Relaxed structures from a DFT study of C on N's site in Si2N2O (Cmc21)

They can include metastable forms and reference structures, such as a clean host or a free molecule. Learned potentials proposed many of the starting structures, and made any amorphous part.

A periodic cell (CN63O32Si64, charge -1), relaxed in DD-r2SCAN (31.1% exact exchange):
160
Lattice="-4.4162 -8.2106 -9.6588 4.4162 8.2106 -9.6588 13.2486 2.7369 0" pbc="T T T"
N 1.938 -0.676 -17.667
N 11.31 2.062 -17.657
N 6.341 2.045 -17.639
O 8.836 1.137 -17.133
O 13.249 3.866 -17.137
Si 1.565 0.813 -16.895
Si 7.271 0.819 -16.899
Si 10.4 0.825 -16.899
Si 11.686 3.559 -16.901
N 2.49 -2.058 -15.268
N 1.941 0.672 -15.236
N 6.906 0.679 -15.234
N 10.783 0.68 -15.237
N 2.48 3.415 -15.236
N 6.35 3.415 -15.239
N 11.316 3.41 -15.236
O 0.017 -1.134 -14.721
O 8.85 -1.13 -14.748
O 4.417 1.603 -14.722
O 8.832 4.333 -14.731
Si 1.591 -0.845 -14.471
Si 7.289 -0.823 -14.49
Si 10.41 -0.82 -14.487
Si 2.85 1.91 -14.484
Si 5.982 1.912 -14.489
Si 11.707 1.912 -14.483
Si 10.396 4.643 -14.487
Si 7.268 4.652 -14.493
C 2.617 -3.454 -12.786
N 6.301 -3.401 -12.836
N 6.949 -0.686 -12.823
N 10.766 -0.68 -12.82
N 1.955 -0.648 -12.816
N 2.478 2.077 -12.823
N 6.359 2.056 -12.827
N 11.329 2.056 -12.82
N 6.898 4.797 -12.829
N 10.756 4.783 -12.821
N 15.185 7.543 -12.825
O -0.013 -4.384 -12.292
O 8.846 1.16 -12.299
O 4.421 3.879 -12.315
O 13.248 3.895 -12.303
O 8.829 6.61 -12.311
O 4.453 -1.412 -12.241
Si -1.564 -4.662 -12.068
Si 1.586 -4.646 -12.071
Si 2.899 -1.905 -12.06
Si 5.971 -1.885 -12.071
Si 1.567 0.83 -12.072
Si 7.284 0.822 -12.075
Si 10.408 0.823 -12.069
Si 2.855 3.57 -12.073
Si 5.983 3.557 -12.079
Si 11.691 3.559 -12.069
Si 7.264 6.3 -12.078
Si 10.393 6.288 -12.072
N -1.948 -4.807 -10.404
N 1.889 -4.806 -10.369
N 6.883 -4.795 -10.415
N 6.368 -2.071 -10.41
N 2.515 -2.022 -10.369
N 1.924 0.698 -10.401
N 6.896 0.671 -10.416
N 10.78 0.674 -10.406
N 2.489 3.428 -10.408
N 6.357 3.41 -10.419
N 11.312 3.41 -10.407
N 10.769 6.146 -10.409
N 6.889 6.151 -10.417
N 11.304 8.881 -10.402
N 15.17 8.894 -10.411
O -0.018 -6.653 -9.873
O 4.408 -3.886 -9.866
O 0.007 -1.128 -9.885
O 8.835 -1.128 -9.891
O 4.415 1.607 -9.903
O 8.833 4.339 -9.907
O 4.405 7.068 -9.901
O 13.249 7.068 -9.893
Si -1.576 -6.307 -9.655
Si 2.836 -3.558 -9.676
Si 5.966 -3.561 -9.656
Si 1.576 -0.812 -9.652
Si 7.269 -0.828 -9.658
Si 10.4 -0.826 -9.655
Si 2.853 1.922 -9.658
Si 5.981 1.909 -9.667
Si 11.694 1.913 -9.653
Si 10.395 4.647 -9.656
Si 7.268 4.65 -9.665
Si 5.969 7.387 -9.664
Si 11.684 7.386 -9.657
Si 14.811 7.392 -9.657
Si 16.092 10.129 -9.665
Si 1.544 -6.304 -9.647
N -1.948 -6.152 -7.992
N 2.476 -3.415 -7.993
N 6.355 -3.415 -7.992
N 1.933 -0.669 -7.982
N 6.896 -0.681 -7.994
N 10.77 -0.677 -7.991
N 2.485 2.065 -7.993
N 6.354 2.052 -8.009
N 11.314 2.06 -7.991
N 6.896 4.794 -8.01
N 10.771 4.794 -7.995
N 11.322 7.529 -7.993
N 15.19 7.537 -7.994
O -0.003 -4.344 -7.478
O 4.417 -1.601 -7.474
O 8.83 1.132 -7.48
O 4.425 3.873 -7.495
O 13.251 3.883 -7.495
O 8.838 6.615 -7.513
Si 7.274 6.294 -7.254
Si -1.566 -4.655 -7.241
Si 1.564 -4.653 -7.248
Si 2.85 -1.916 -7.25
Si 5.979 -1.917 -7.241
Si 1.564 0.83 -7.242
Si 7.263 0.821 -7.24
Si 10.393 0.824 -7.242
Si 2.865 3.564 -7.243
Si 5.991 3.553 -7.246
Si 11.691 3.562 -7.242
Si 10.395 6.297 -7.245
N 2.482 -2.056 -5.58
N 6.355 -2.068 -5.578
N 1.921 0.683 -5.577
N 6.886 0.667 -5.58
N 10.765 0.681 -5.579
N 2.49 3.418 -5.581
N 6.372 3.39 -5.604
N 11.344 3.424 -5.574
N 10.785 6.162 -5.587
O 8.863 4.346 -5.26
O -0.003 -1.153 -5.058
O 8.833 -1.137 -5.069
O 4.406 1.595 -5.085
Si 10.381 4.657 -4.856
Si 1.559 -0.823 -4.832
Si 7.267 -0.827 -4.826
Si 10.395 -0.821 -4.828
Si 2.851 1.915 -4.828
Si 5.972 1.917 -4.822
Si 11.684 1.918 -4.827
Si 7.306 4.639 -4.831
N 1.924 -0.677 -3.167
N 6.905 -0.701 -3.161
N 6.29 2.005 -3.15
N 2.452 2.058 -3.171
N 11.289 2.068 -3.169
O 8.812 1.125 -2.652
O 13.218 3.876 -2.664
Si 1.535 0.826 -2.42
Si 7.243 0.815 -2.413
Si 10.375 0.829 -2.416
Si 11.648 3.576 -2.425
N 1.91 0.679 -0.757

A periodic cell (CN63O32Si64, charge +1), relaxed in r2SCAN:
160
Lattice="-4.4423 -8.2515 -9.7119 4.4423 8.2515 -9.7119 13.327 2.7505 0" pbc="T T T"
N 1.938 -0.68 -17.746
N 6.38 2.069 -17.749
N 11.391 2.058 -17.728
O 8.882 1.163 -17.245
O 13.325 3.913 -17.245
Si 1.569 0.832 -16.994
Si 7.312 0.832 -16.999
Si 10.447 0.823 -16.986
Si 11.757 3.58 -16.988
N 2.502 -2.059 -15.319
N 1.936 0.685 -15.319
N 6.941 0.682 -15.324
N 10.81 0.678 -15.312
N 2.504 3.431 -15.318
N 6.382 3.433 -15.32
N 11.383 3.433 -15.316
O -0.01 -1.164 -14.84
O 8.872 -1.17 -14.786
O 4.443 1.588 -14.808
O 8.883 4.344 -14.819
Si 1.555 -0.826 -14.572
Si 7.299 -0.83 -14.572
Si 10.447 -0.835 -14.56
Si 2.872 1.918 -14.564
Si 6.014 1.922 -14.567
Si 11.751 1.918 -14.569
Si 7.313 4.67 -14.567
Si 10.452 4.674 -14.566
N 2.51 -3.428 -12.892
C 6.384 -3.417 -12.887
N 1.898 -0.684 -12.892
N 6.92 -0.664 -12.891
N 10.832 -0.687 -12.89
N 2.502 2.061 -12.89
N 6.391 2.073 -12.892
N 11.395 2.065 -12.893
N 6.943 4.818 -12.892
N 10.82 4.817 -12.893
N 15.264 7.557 -12.889
O 0.008 -4.335 -12.381
O 8.895 1.155 -12.396
O 4.441 3.906 -12.39
O 13.32 3.932 -12.379
O 8.888 6.661 -12.387
O 4.393 -1.515 -12.344
Si -1.561 -4.67 -12.134
Si 1.578 -4.67 -12.136
Si 2.832 -1.91 -12.131
Si 5.955 -1.841 -12.083
Si 1.558 0.832 -12.135
Si 7.328 0.845 -12.131
Si 10.465 0.825 -12.141
Si 2.873 3.57 -12.136
Si 6.011 3.582 -12.136
Si 11.753 3.581 -12.142
Si 7.321 6.326 -12.137
Si 10.458 6.33 -12.142
N -1.939 -4.822 -10.462
N 1.951 -4.821 -10.465
N 2.478 -2.076 -10.46
N 1.942 0.679 -10.463
N 6.96 0.696 -10.457
N 10.824 0.675 -10.467
N 2.504 3.428 -10.461
N 6.377 3.437 -10.461
N 11.377 3.427 -10.471
N 6.943 6.183 -10.464
N 10.827 6.182 -10.469
N 11.389 8.935 -10.469
N 15.273 8.927 -10.456
N 6.955 -4.827 -10.431
N 6.35 -2.025 -10.416
O 0.005 -6.657 -9.963
O 4.449 -3.9 -9.977
O -0.005 -1.154 -9.968
O 8.883 -1.165 -9.957
O 4.447 1.585 -9.961
O 8.88 4.343 -9.964
O 4.445 7.094 -9.959
O 13.329 7.091 -9.972
Si -1.563 -6.33 -9.705
Si 1.575 -6.33 -9.711
Si 2.876 -3.581 -9.71
Si 6.016 -3.565 -9.701
Si 1.562 -0.83 -9.705
Si 7.321 -0.811 -9.687
Si 10.454 -0.834 -9.709
Si 2.877 1.914 -9.708
Si 6.014 1.926 -9.705
Si 11.752 1.917 -9.721
Si 7.312 4.673 -9.707
Si 10.45 4.669 -9.721
Si 6.017 7.422 -9.707
Si 11.76 7.423 -9.721
Si 14.896 7.413 -9.705
Si 16.203 10.158 -9.684
N 11.389 7.576 -8.051
N -1.936 -6.183 -8.033
N 2.513 -3.437 -8.034
N 6.382 -3.431 -8.028
N 1.938 -0.686 -8.034
N 6.956 -0.672 -8.015
N 10.822 -0.684 -8.034
N 2.508 2.064 -8.035
N 6.382 2.074 -8.031
N 11.389 2.061 -8.048
N 6.941 4.822 -8.034
N 10.828 4.817 -8.05
N 15.257 7.563 -8.031
O 0.002 -4.335 -7.531
O 4.445 -1.583 -7.529
O 8.889 1.174 -7.524
O 4.436 3.917 -7.535
O 13.333 3.911 -7.544
O 8.883 6.661 -7.55
Si -1.568 -4.67 -7.282
Si 1.572 -4.67 -7.284
Si 2.876 -1.922 -7.284
Si 6.015 -1.914 -7.277
Si 1.575 0.827 -7.284
Si 7.319 0.843 -7.271
Si 10.457 0.829 -7.285
Si 2.868 3.578 -7.281
Si 6.004 3.586 -7.282
Si 11.765 3.573 -7.311
Si 7.314 6.334 -7.284
Si 10.456 6.338 -7.313
N 2.499 -2.07 -5.61
N 6.383 -2.064 -5.604
N 1.941 0.683 -5.608
N 6.949 0.692 -5.599
N 10.831 0.678 -5.608
N 2.494 3.431 -5.608
N 6.365 3.441 -5.605
N 11.381 3.416 -5.643
N 10.826 6.189 -5.643
O 0.003 -1.153 -5.091
O 8.885 -1.156 -5.105
O 4.442 1.588 -5.106
O 8.864 4.324 -5.137
Si 1.577 -0.829 -4.854
Si 7.315 -0.825 -4.854
Si 10.455 -0.835 -4.854
Si 2.874 1.921 -4.857
Si 6.009 1.926 -4.852
Si 11.758 1.918 -4.859
Si 7.299 4.678 -4.86
Si 10.437 4.666 -4.935
N 1.957 -0.684 -3.183
N 6.947 -0.681 -3.18
N 11.397 2.043 -3.171
N 2.515 2.069 -3.18
N 6.387 2.073 -3.181
O 8.889 1.159 -2.673
O 13.353 3.89 -2.669
Si 1.604 0.824 -2.424
Si 7.315 0.832 -2.429
Si 10.453 0.811 -2.418
Si 11.802 3.531 -2.383
N 1.955 0.678 -0.75

A periodic cell (CN63O32Si64, net moment 1 μB), relaxed in r2SCAN:
160
Lattice="-4.4423 -8.2515 -9.7119 4.4423 8.2515 -9.7119 13.327 2.7505 0" pbc="T T T"
N 1.94 -0.68 -17.747
N 6.381 2.068 -17.749
N 11.393 2.056 -17.728
O 8.882 1.163 -17.245
O 13.326 3.912 -17.245
Si 1.569 0.831 -16.994
Si 7.312 0.83 -16.997
Si 10.448 0.822 -16.986
Si 11.756 3.578 -16.99
N 2.5 -2.058 -15.32
N 1.933 0.685 -15.318
N 6.944 0.682 -15.322
N 10.809 0.678 -15.312
N 2.506 3.43 -15.317
N 6.38 3.433 -15.32
N 11.385 3.434 -15.316
O -0.011 -1.166 -14.841
O 8.874 -1.17 -14.797
O 4.443 1.586 -14.814
O 8.883 4.339 -14.819
Si 1.554 -0.827 -14.571
Si 7.3 -0.832 -14.566
Si 10.447 -0.835 -14.56
Si 2.872 1.918 -14.564
Si 6.013 1.921 -14.565
Si 11.749 1.919 -14.57
Si 7.313 4.672 -14.566
Si 10.452 4.675 -14.567
N 2.525 -3.429 -12.893
C 6.346 -3.431 -12.879
N 1.894 -0.688 -12.891
N 6.932 -0.666 -12.888
N 10.828 -0.687 -12.89
N 2.507 2.057 -12.889
N 6.385 2.074 -12.891
N 11.396 2.065 -12.893
N 6.945 4.819 -12.891
N 10.818 4.818 -12.893
N 15.254 7.55 -12.887
O 0.011 -4.33 -12.386
O 8.893 1.165 -12.395
O 4.439 3.91 -12.391
O 13.32 3.934 -12.382
O 8.887 6.666 -12.392
O 4.396 -1.485 -12.336
Si -1.559 -4.67 -12.136
Si 1.582 -4.667 -12.138
Si 2.844 -1.906 -12.131
Si 5.96 -1.849 -12.09
Si 1.559 0.83 -12.136
Si 7.324 0.842 -12.134
Si 10.461 0.826 -12.141
Si 2.871 3.57 -12.136
Si 6.01 3.583 -12.137
Si 11.753 3.582 -12.142
Si 7.319 6.329 -12.138
Si 10.457 6.332 -12.143
N -1.933 -4.819 -10.462
N 1.949 -4.82 -10.465
N 2.482 -2.077 -10.46
N 1.939 0.678 -10.463
N 6.961 0.697 -10.457
N 10.823 0.677 -10.467
N 2.506 3.426 -10.46
N 6.374 3.439 -10.461
N 11.38 3.429 -10.471
N 6.95 6.186 -10.464
N 10.823 6.184 -10.469
N 11.394 8.936 -10.469
N 15.269 8.926 -10.455
N 6.964 -4.829 -10.428
N 6.353 -2.027 -10.418
O 0.005 -6.661 -9.963
O 4.451 -3.905 -9.972
O -0.005 -1.158 -9.968
O 8.885 -1.165 -9.955
O 4.447 1.582 -9.958
O 8.88 4.339 -9.963
O 4.446 7.079 -9.952
O 13.328 7.083 -9.969
Si -1.565 -6.331 -9.708
Si 1.576 -6.33 -9.713
Si 2.878 -3.581 -9.71
Si 6.021 -3.569 -9.706
Si 1.563 -0.832 -9.706
Si 7.32 -0.813 -9.69
Si 10.456 -0.833 -9.709
Si 2.875 1.914 -9.709
Si 6.015 1.926 -9.706
Si 11.752 1.918 -9.719
Si 7.311 4.674 -9.709
Si 10.452 4.67 -9.72
Si 6.016 7.421 -9.708
Si 11.76 7.423 -9.721
Si 14.897 7.413 -9.707
Si 16.203 10.157 -9.687
N 11.389 7.575 -8.05
N -1.936 -6.184 -8.034
N 2.514 -3.437 -8.034
N 6.381 -3.433 -8.028
N 1.937 -0.688 -8.034
N 6.957 -0.673 -8.016
N 10.823 -0.685 -8.034
N 2.508 2.062 -8.034
N 6.382 2.073 -8.031
N 11.39 2.06 -8.048
N 6.94 4.822 -8.034
N 10.827 4.816 -8.049
N 15.255 7.561 -8.03
O 0.002 -4.336 -7.533
O 4.445 -1.582 -7.533
O 8.89 1.173 -7.527
O 4.435 3.915 -7.539
O 13.331 3.91 -7.546
O 8.884 6.661 -7.55
Si -1.568 -4.672 -7.28
Si 1.573 -4.671 -7.283
Si 2.877 -1.923 -7.282
Si 6.016 -1.916 -7.28
Si 1.572 0.826 -7.283
Si 7.32 0.841 -7.272
Si 10.458 0.829 -7.281
Si 2.867 3.576 -7.281
Si 6.004 3.585 -7.282
Si 11.762 3.571 -7.304
Si 7.315 6.334 -7.284
Si 10.458 6.335 -7.308
N 2.505 -2.068 -5.609
N 6.378 -2.063 -5.604
N 1.938 0.684 -5.607
N 6.952 0.693 -5.6
N 10.828 0.678 -5.606
N 2.499 3.431 -5.606
N 6.357 3.443 -5.604
N 11.383 3.416 -5.639
N 10.825 6.189 -5.64
O 8.86 4.327 -5.176
O 0.004 -1.158 -5.109
O 8.884 -1.161 -5.112
O 4.442 1.582 -5.105
Si 1.573 -0.829 -4.855
Si 7.316 -0.825 -4.855
Si 10.455 -0.834 -4.853
Si 2.873 1.92 -4.855
Si 6.009 1.926 -4.852
Si 11.759 1.919 -4.855
Si 7.304 4.678 -4.865
Si 10.432 4.664 -4.925
N 1.948 -0.683 -3.182
N 6.951 -0.681 -3.18
N 11.418 2.031 -3.167
N 2.517 2.068 -3.178
N 6.387 2.073 -3.181
O 8.894 1.164 -2.677
O 13.345 3.903 -2.671
Si 1.591 0.827 -2.425
Si 7.322 0.833 -2.43
Si 10.461 0.812 -2.42
Si 11.789 3.534 -2.39
N 1.948 0.68 -0.749

A periodic cell (CN63O32Si64, charge -1), relaxed in r2SCAN:
160
Lattice="-4.4423 -8.2515 -9.7119 4.4423 8.2515 -9.7119 13.327 2.7505 0" pbc="T T T"
N 1.942 -0.682 -17.76
N 11.385 2.07 -17.751
N 6.371 2.054 -17.733
O 8.888 1.16 -17.236
O 13.328 3.904 -17.24
Si 1.572 0.819 -16.987
Si 7.315 0.825 -16.991
Si 10.46 0.831 -16.991
Si 11.757 3.579 -16.993
N 2.513 -2.067 -15.348
N 1.944 0.677 -15.316
N 6.954 0.684 -15.314
N 10.839 0.686 -15.318
N 2.502 3.434 -15.317
N 6.38 3.434 -15.319
N 11.391 3.429 -15.317
O 0.016 -1.158 -14.811
O 8.902 -1.154 -14.838
O 4.443 1.594 -14.812
O 8.884 4.337 -14.821
Si 7.333 -0.829 -14.568
Si 10.469 -0.826 -14.565
Si 2.869 1.918 -14.562
Si 6.015 1.92 -14.567
Si 11.778 1.919 -14.562
Si 7.313 4.673 -14.571
Si 10.455 4.665 -14.565
Si 1.599 -0.851 -14.55
C 2.641 -3.474 -12.853
N 6.332 -3.42 -12.903
N 1.959 -0.655 -12.883
N 6.996 -0.691 -12.89
N 10.821 -0.685 -12.888
N 2.5 2.084 -12.89
N 6.388 2.064 -12.894
N 11.404 2.064 -12.888
N 6.947 4.819 -12.896
N 10.813 4.805 -12.888
N 15.267 7.579 -12.892
O -0.012 -4.385 -12.37
O 8.898 1.183 -12.376
O 4.447 3.916 -12.391
O 13.326 3.931 -12.38
O 8.882 6.66 -12.388
O 4.478 -1.404 -12.318
Si -1.57 -4.682 -12.133
Si 1.595 -4.665 -12.138
Si 2.918 -1.916 -12.127
Si 6.003 -1.893 -12.136
Si 1.574 0.835 -12.137
Si 7.329 0.827 -12.141
Si 10.467 0.828 -12.135
Si 2.874 3.59 -12.139
Si 6.017 3.577 -12.144
Si 11.762 3.578 -12.134
Si 7.309 6.333 -12.142
Si 10.453 6.321 -12.137
N -1.951 -4.829 -10.458
N 6.932 -4.817 -10.469
N 6.396 -2.079 -10.464
N 1.928 0.703 -10.455
N 6.945 0.676 -10.47
N 10.836 0.679 -10.46
N 2.51 3.446 -10.462
N 6.387 3.429 -10.472
N 11.386 3.429 -10.461
N 6.937 6.184 -10.471
N 10.825 6.179 -10.463
N 11.378 8.928 -10.456
N 15.253 8.94 -10.465
N 1.893 -4.827 -10.423
N 2.538 -2.031 -10.424
O 8.887 -1.152 -9.955
O 4.441 1.598 -9.967
O 8.885 4.343 -9.97
O 4.432 7.086 -9.965
O 13.328 7.086 -9.957
O -0.018 -6.703 -9.937
O 4.435 -3.924 -9.928
O 0.008 -1.152 -9.949
Si -1.583 -6.34 -9.707
Si 1.552 -6.336 -9.699
Si 2.854 -3.577 -9.728
Si 6 -3.58 -9.708
Si 1.583 -0.819 -9.704
Si 7.313 -0.834 -9.71
Si 10.459 -0.831 -9.707
Si 2.871 1.93 -9.71
Si 6.014 1.917 -9.718
Si 11.765 1.92 -9.706
Si 7.313 4.672 -9.717
Si 10.455 4.669 -9.708
Si 6.003 7.422 -9.715
Si 11.755 7.422 -9.709
Si 14.897 7.427 -9.709
Si 16.189 10.178 -9.717
N 6.945 4.816 -8.05
N -1.951 -6.185 -8.033
N 2.498 -3.434 -8.034
N 6.385 -3.434 -8.033
N 1.937 -0.675 -8.023
N 6.945 -0.687 -8.035
N 10.825 -0.682 -8.032
N 2.507 2.073 -8.034
N 6.383 2.06 -8.049
N 11.388 2.068 -8.032
N 10.827 4.816 -8.036
N 11.396 7.565 -8.034
N 15.272 7.572 -8.035
O 8.89 6.664 -7.562
O -0.003 -4.348 -7.527
O 4.443 -1.591 -7.524
O 8.882 1.155 -7.53
O 4.451 3.91 -7.544
O 13.33 3.92 -7.545
Si -1.573 -4.677 -7.28
Si 1.571 -4.674 -7.286
Si 2.869 -1.924 -7.288
Si 6.013 -1.925 -7.28
Si 1.571 0.835 -7.281
Si 7.308 0.827 -7.278
Si 10.453 0.83 -7.281
Si 2.883 3.583 -7.282
Si 6.024 3.572 -7.284
Si 11.762 3.582 -7.28
Si 7.318 6.327 -7.292
Si 10.455 6.33 -7.284
N 2.505 -2.064 -5.608
N 6.385 -2.076 -5.606
N 1.925 0.689 -5.604
N 6.934 0.672 -5.607
N 10.822 0.687 -5.607
N 2.512 3.437 -5.608
N 6.402 3.41 -5.631
N 11.418 3.443 -5.602
N 10.84 6.195 -5.614
O 8.916 4.35 -5.295
O -0.003 -1.176 -5.095
O 8.885 -1.16 -5.106
O 4.432 1.585 -5.122
Si 1.566 -0.829 -4.857
Si 7.312 -0.833 -4.851
Si 10.455 -0.827 -4.854
Si 2.87 1.922 -4.853
Si 11.755 1.927 -4.852
Si 7.351 4.66 -4.853
Si 10.441 4.678 -4.881
Si 6.006 1.925 -4.847
N 1.928 -0.682 -3.181
N 6.954 -0.706 -3.175
N 6.319 2.014 -3.165
N 2.476 2.066 -3.185
N 11.364 2.076 -3.183
O 8.864 1.149 -2.675
O 13.297 3.913 -2.687
Si 1.543 0.832 -2.432
Si 7.287 0.822 -2.426
Si 10.435 0.835 -2.428
Si 11.719 3.595 -2.437
N 1.914 0.685 -0.758

A periodic cell (CN63O32Si64, charge +1), relaxed in HSEsol:
160
Lattice="-4.4282 -8.2274 -9.672 4.4282 8.2274 -9.672 13.2845 2.7425 0" pbc="T T T"
N 1.934 -0.679 -17.675
N 6.364 2.066 -17.677
N 11.346 2.057 -17.655
O 8.855 1.15 -17.167
O 13.282 3.89 -17.174
Si 1.563 0.828 -16.925
Si 7.289 0.833 -16.934
Si 10.416 0.82 -16.914
Si 11.72 3.569 -16.912
N 2.505 -2.058 -15.254
N 1.936 0.68 -15.259
N 6.91 0.681 -15.265
N 2.493 3.423 -15.257
N 6.364 3.421 -15.258
N 11.346 3.42 -15.25
N 10.782 0.674 -15.249
O -0.003 -1.157 -14.775
O 8.854 4.34 -14.76
O 8.842 -1.157 -14.723
O 4.426 1.591 -14.743
Si 1.556 -0.823 -14.514
Si 7.278 -0.816 -14.529
Si 10.417 -0.831 -14.502
Si 2.859 1.916 -14.506
Si 5.99 1.921 -14.509
Si 11.718 1.912 -14.509
Si 7.29 4.657 -14.509
Si 10.418 4.659 -14.505
N 2.467 -3.416 -12.834
C 6.43 -3.376 -12.844
N 1.903 -0.674 -12.841
N 6.897 -0.684 -12.843
N 10.795 -0.688 -12.839
N 2.485 2.062 -12.839
N 6.374 2.054 -12.84
N 11.357 2.058 -12.84
N 6.919 4.8 -12.84
N 10.785 4.803 -12.839
N 15.228 7.549 -12.839
O -0.002 -4.332 -12.325
O 4.37 -1.582 -12.313
O 8.869 1.132 -12.347
O 4.43 3.879 -12.342
O 13.275 3.91 -12.329
O 8.855 6.632 -12.332
Si -1.563 -4.66 -12.085
Si 1.557 -4.664 -12.08
Si 2.795 -1.912 -12.078
Si 1.551 0.836 -12.085
Si 7.313 0.842 -12.078
Si 10.437 0.818 -12.093
Si 2.866 3.563 -12.088
Si 5.994 3.564 -12.088
Si 11.714 3.569 -12.093
Si 7.293 6.302 -12.088
Si 10.42 6.31 -12.092
Si 5.918 -1.799 -12.003
N -1.943 -4.813 -10.421
N 1.943 -4.809 -10.42
N 6.922 -4.809 -10.388
N 2.466 -2.068 -10.413
N 6.33 -2.02 -10.367
N 1.937 0.679 -10.421
N 6.927 0.682 -10.418
N 10.792 0.669 -10.426
N 2.498 3.421 -10.42
N 6.365 3.419 -10.422
N 11.336 3.414 -10.429
N 6.909 6.16 -10.423
N 10.796 6.163 -10.426
N 11.348 8.909 -10.427
N 15.223 8.905 -10.416
O 0.002 -6.631 -9.918
O 4.431 -3.878 -9.944
O 8.853 -1.157 -9.914
O -0.005 -1.142 -9.925
O 4.433 1.585 -9.921
O 8.851 4.34 -9.923
O 4.423 7.097 -9.924
O 13.289 7.08 -9.93
Si -1.561 -6.311 -9.665
Si 1.567 -6.313 -9.671
Si 2.859 -3.57 -9.67
Si 1.556 -0.821 -9.664
Si 10.422 -0.833 -9.67
Si 2.868 1.913 -9.672
Si 5.993 1.919 -9.666
Si 11.714 1.909 -9.685
Si 7.287 4.658 -9.671
Si 10.417 4.656 -9.688
Si 5.995 7.4 -9.67
Si 11.725 7.403 -9.689
Si 14.852 7.393 -9.668
Si 5.987 -3.553 -9.648
Si 7.302 -0.807 -9.636
Si 16.143 10.125 -9.638
N -1.937 -6.164 -8.002
N 2.502 -3.425 -8.002
N 6.365 -3.419 -7.991
N 1.938 -0.681 -8.001
N 6.929 -0.669 -7.978
N 10.791 -0.681 -8.003
N 2.502 2.063 -8.004
N 6.367 2.067 -8
N 11.351 2.055 -8.018
N 6.919 4.807 -8.003
N 10.796 4.804 -8.019
N 15.219 7.547 -8.002
N 11.353 7.559 -8.023
O 0.001 -4.333 -7.501
O 4.431 -1.589 -7.496
O 8.86 1.162 -7.495
O 4.428 3.898 -7.489
O 13.298 3.894 -7.517
O 8.856 6.63 -7.514
Si -1.564 -4.658 -7.252
Si 1.565 -4.656 -7.254
Si 2.866 -1.917 -7.253
Si 1.578 0.827 -7.256
Si 10.422 0.825 -7.259
Si 2.863 3.569 -7.253
Si 5.993 3.572 -7.253
Si 11.737 3.561 -7.299
Si 7.289 6.313 -7.257
Si 10.426 6.323 -7.303
Si 5.994 -1.909 -7.24
Si 7.296 0.839 -7.238
N 2.484 -2.066 -5.588
N 6.367 -2.062 -5.578
N 1.939 0.68 -5.586
N 6.925 0.686 -5.575
N 10.793 0.681 -5.587
N 2.478 3.419 -5.589
N 6.376 3.424 -5.587
N 11.353 3.411 -5.63
N 10.797 6.175 -5.63
O -0.002 -1.134 -5.053
O 8.858 -1.144 -5.077
O 4.432 1.606 -5.093
O 8.857 4.315 -4.987
Si 10.424 4.66 -4.96
Si 1.573 -0.825 -4.836
Si 7.292 -0.825 -4.831
Si 10.423 -0.829 -4.835
Si 2.867 1.919 -4.843
Si 5.995 1.919 -4.833
Si 11.715 1.913 -4.848
Si 7.269 4.665 -4.823
N 1.947 -0.683 -3.169
N 6.918 -0.679 -3.166
N 2.507 2.064 -3.172
N 6.363 2.068 -3.167
N 11.326 2.066 -3.165
O 8.853 1.152 -2.665
O 13.313 3.893 -2.67
Si 1.614 0.822 -2.418
Si 7.284 0.827 -2.421
Si 10.406 0.807 -2.407
Si 11.8 3.488 -2.348
N 1.948 0.675 -0.75
